Relaxed crystal structures

La5O2NS4 (C2/m), relaxed in HSE06:
{"group": "C2/m", "cell": {"a": 15.742, "b": 4.081, "c": 16.748, "beta": 100.93}, "sites": [["La", "4i", 0.0163, 0, 0.1672], ["La", "4i", 0.0774, 0, 0.5931], ["La", "4i", 0.2661, 0, 0.2063], ["La", "4i", 0.359, 0, 0.5854], ["La", "4i", 0.3759, 0, 0.9754], ["O", "4i", 0.1377, 0, 0.0964], ["O", "4i", 0.4964, 0, 0.0856], ["N", "4i", 0.073, 0, 0.4505], ["S", "4i", 0.1789, 0, 0.9003], ["S", "4i", 0.2872, 0, 0.4055], ["S", "4i", 0.3432, 0, 0.7563], ["S", "4i", 0.4523, 0, 0.2834]]}

La3CuSnSe7 (P63), relaxed in HSE06:
{"group": "P6_3", "cell": {"a": 10.771, "c": 6.325}, "sites": [["La", "6c", 0.1336, 0.3552, 0], ["Cu", "2a", 0, 0, 0.4606], ["Sn", "2b", "1/3", "2/3", 0.5802], ["Se", "2b", "1/3", "2/3", 0.1871], ["Se", "6c", 0.089, 0.5745, 0.7477], ["Se", "6c", 0.0971, 0.254, 0.4743]]}

La3CuSiS7 (P63), relaxed in HSE06:
{"group": "P6_3", "cell": {"a": 10.347, "c": 5.823}, "sites": [["La", "6c", 0.1222, 0.3565, 0], ["Cu", "2a", 0, 0, 0.0227], ["Si", "2b", "1/3", "2/3", 0.4136], ["S", "2b", "1/3", "2/3", 0.7742], ["S", "6c", 0.0843, 0.2488, 0.5127], ["S", "6c", 0.1167, 0.5912, 0.2733]]}

LaAsTe (Pnma), relaxed in HSE06:
{"group": "Pnma", "cell": {"a": 7.89, "b": 4.171, "c": 10.368}, "sites": [["La", "4c", 0.2235, 0.25, 0.1568], ["As", "4c", 0.0881, 0.25, 0.4618], ["Te", "4c", 0.0931, 0.25, 0.8503]]}

LaAsTe (Pnma), relaxed in r2SCANh:
{"group": "Pnma", "cell": {"a": 7.946, "b": 4.187, "c": 10.397}, "sites": [["La", "4c", 0.2239, 0.25, 0.1563], ["As", "4c", 0.0865, 0.25, 0.4616], ["Te", "4c", 0.0912, 0.25, 0.8491]]}

LaPS (Pnma), relaxed in HSE06:
{"group": "Pnma", "cell": {"a": 5.708, "b": 5.605, "c": 17.263}, "sites": [["La", "4c", 0.0173, 0.25, 0.1373], ["La", "4c", 0.4822, 0.25, 0.8508], ["P", "8d", 0.1887, 0.0486, 0.503], ["S", "4c", 0.0158, 0.25, 0.3112], ["S", "4c", 0.4865, 0.25, 0.6803]]}
